Relaxed point defects in TeGaIC2H6 (P1)

Each is one defect in a periodic cell, named by the atoms that it adds and removes. Nearby atoms may have rearranged, and its site needn't be the most stable one. Unless it was free, the lattice is the bulk crystal's, which may come from another functional.

Zn in place of one Ga atom (C14Ga6H42I7Te7Zn, charge +1, atomic moments summing to 1.4 μB), relaxed in r2SCAN+rVV10:
77
Lattice="10.279 -3.5752 -0.054 8.2179 7.1367 -0.051 -0.3127 -0.1267 11.7267" pbc="T T T"
Te 0.046 0.007 0.026
Te 4.126 -0.019 -0.022
Te 10.333 3.547 -0.014
Te 6.202 3.565 -0.005
Ga 6.215 -1.187 1.124
Zn 10.316 -1.155 1.089
Ga 8.257 2.31 1.085
Ga 12.414 2.325 1.092
Ga 16.524 2.385 1.117
Ga 10.295 5.956 1.149
Ga 4.117 2.381 1.162
I 6.155 -1.257 3.64
I 10.279 -0.875 3.636
I 8.321 2.135 3.628
I 12.528 2.343 3.609
I 16.617 2.373 3.624
I 4.173 2.377 3.666
I 10.313 5.982 3.658
H 8.485 -2.37 6.135
H 6.384 1.19 6.124
H 14.644 1.191 6.09
H 8.493 4.724 6.138
H 12.59 4.742 6.124
H 2.307 1.194 6.172
H 10.535 1.225 6.157
H 4.993 0.269 6.709
H 9.144 0.284 6.72
H 13.257 0.268 6.685
H 7.091 3.814 6.719
H 11.197 3.821 6.705
H 15.315 3.832 6.658
H 11.18 -1.553 6.797
H 7.078 -1.541 6.811
H 0.921 0.26 6.753
H 4.985 2.033 6.802
H 9.12 2.048 6.828
H 13.249 2.032 6.779
H 7.091 5.577 6.8
H 11.189 5.585 6.795
C 7.718 -2.424 6.915
C 5.62 1.146 6.909
C 13.886 1.145 6.88
C 9.762 1.165 6.931
C 7.722 4.689 6.917
C 11.824 4.698 6.906
C 1.543 1.14 6.956
C 8.346 -2.495 8.302
C 2.174 1.071 8.34
C 6.253 1.08 8.292
C 10.385 1.089 8.319
C 14.528 1.078 8.26
C 8.344 4.631 8.306
C 12.452 4.635 8.292
H 2.813 0.188 8.447
H 6.889 0.195 8.403
H 11.019 0.202 8.424
H 8.977 3.745 8.428
H 13.087 3.75 8.405
H 4.884 3.768 8.419
H 17.2 3.757 8.361
H 4.859 -1.622 8.542
H 8.969 -1.616 8.507
H 2.795 1.952 8.543
H 6.879 1.958 8.493
H 11.01 1.966 8.527
H 15.155 1.956 8.454
H 8.97 5.51 8.503
H 13.765 1.035 9.047
H 7.574 -2.543 9.08
H 1.405 1.02 9.122
H 5.486 1.035 9.075
H 9.611 1.039 9.095
H 7.57 4.596 9.083
H 11.681 4.592 9.071
Te 7.916 -0.158 11.619
Te 12.079 -0.14 11.612
Te 14.146 3.418 11.642

Zn in place of one Ga atom (C14Ga6H42I7Te7Zn, atomic moments summing to 0.7 μB), loosely relaxed in r2SCAN+rVV10:
77
Lattice="10.279 -3.5752 -0.054 8.2179 7.1367 -0.051 -0.3127 -0.1267 11.7267" pbc="T T T"
Te 14.438 3.576 -0.055
Te 0.053 -0.003 0.012
Te 4.148 -0.009 0.01
Te 6.189 3.574 -0.019
Te 10.324 3.558 -0.038
Ga 12.381 2.356 1.125
Ga 16.519 2.395 1.108
Ga 10.28 5.966 1.142
Ga 6.243 -1.151 1.161
Zn 10.32 -1.184 1.155
Ga 8.257 2.348 1.152
Ga 4.117 2.403 1.164
I 8.268 2.406 3.635
I 12.407 2.406 3.631
I 16.528 2.398 3.607
I 10.378 5.971 3.645
I 6.318 -1.164 3.673
I 10.358 -1.161 3.682
I 4.115 2.401 3.67
H 8.471 -2.376 6.135
H 6.392 1.205 6.117
H 10.509 1.206 6.115
H 14.626 1.192 6.08
H 8.467 4.758 6.113
H 12.587 4.758 6.104
H 2.326 1.175 6.199
H 5.014 0.266 6.697
H 9.13 0.273 6.697
H 13.251 0.255 6.674
H 7.082 3.826 6.691
H 11.204 3.824 6.682
H 15.312 3.817 6.664
H 7.062 -1.558 6.82
H 11.201 -1.578 6.828
H 0.945 0.237 6.774
H 4.988 2.027 6.804
H 9.109 2.034 6.805
H 13.228 2.016 6.776
H 7.068 5.587 6.801
H 11.184 5.585 6.788
C 7.711 -2.436 6.921
C 5.633 1.147 6.904
C 13.873 1.136 6.874
C 9.751 1.152 6.904
C 7.707 4.703 6.9
C 11.826 4.702 6.889
C 1.565 1.116 6.985
C 8.343 -2.502 8.305
C 6.264 1.076 8.288
C 10.386 1.079 8.287
C 14.517 1.07 8.252
C 8.338 4.629 8.284
C 12.455 4.632 8.274
H 6.908 0.196 8.393
H 11.028 0.198 8.388
C 2.2 1.047 8.367
H 8.977 3.746 8.389
H 4.884 3.766 8.406
H 13.096 3.75 8.38
H 17.208 3.757 8.36
H 4.858 -1.625 8.532
H 8.959 -1.618 8.508
H 2.845 0.168 8.47
H 6.884 1.957 8.494
H 11.008 1.959 8.493
H 15.136 1.952 8.452
H 8.96 5.507 8.493
H 2.816 1.929 8.577
H 13.759 1.012 9.043
H 7.58 -2.559 9.09
H 1.434 0.986 9.149
H 5.501 1.02 9.073
H 9.623 1.023 9.073
H 7.573 4.577 9.068
H 11.689 4.579 9.057
Te 12.052 -0.135 11.645
Te 7.952 -0.117 11.674
